Relaxed structures: Fm-3m Au(100) on P4/nmm BiOI(001)

2 cells of Au(100) on 1 of BiOI(001), with [010] along [100]; the film is strained by −2.8% and −2.8% in the plane and +4.4% along its normal. The learned potential PET-MAD placed the film on the substrate, for up to three pairs of terminations. DFT then relaxed up to 6 Å on each side of the interface, with the rest of the substrate held and the rest of the film rigid, and the same atoms of each slab alone.

The interface (Au12Bi4I4O4), relaxed in r2SCAN+rVV10:
24
Lattice="3.9947 0 0 0 3.9947 0 0 0 43.2" pbc="T T F"
I 1.996 0.003 7.067
Bi 3.992 1.995 8.925
O 0 0 10.142
O 1.997 1.996 10.142
Bi 1.997 0 11.362
I 0 1.997 13.205
I 1.997 0 16.307
Bi 0 1.997 18.15
O 1.997 1.996 19.364
O 3.994 3.994 19.364
Bi 1.995 3.993 20.573
I 3.989 1.991 22.421
Au 2.03 0.037 25.5
Au 0.035 2.036 25.48
Au 0.031 0.035 27.612
Au 2.028 2.032 27.612
Au 2.027 0.033 29.776
Au 0.03 2.03 29.759
Au 0.03 0.031 31.909
Au 2.027 2.029 31.909
Au 2.023 0.026 34.069
Au 0.026 2.023 34.069
Au 0.027 0.026 36.224
Au 2.024 2.024 36.224

The strained slab of Fm-3m Au(100) alone (Au12), relaxed in r2SCAN+rVV10:
12
Lattice="3.9947 0 0 0 3.9947 0 0 0 24" pbc="T T F"
Au 2.028 0.031 6.64
Au 0.03 2.028 6.64
Au 0.029 0.031 8.762
Au 2.027 2.028 8.763
Au 2.027 0.029 10.924
Au 0.03 2.027 10.924
Au 0.029 0.03 13.068
Au 2.027 2.027 13.068
Au 2.023 0.025 15.229
Au 0.025 2.022 15.229
Au 0.026 0.025 17.383
Au 2.023 2.022 17.383
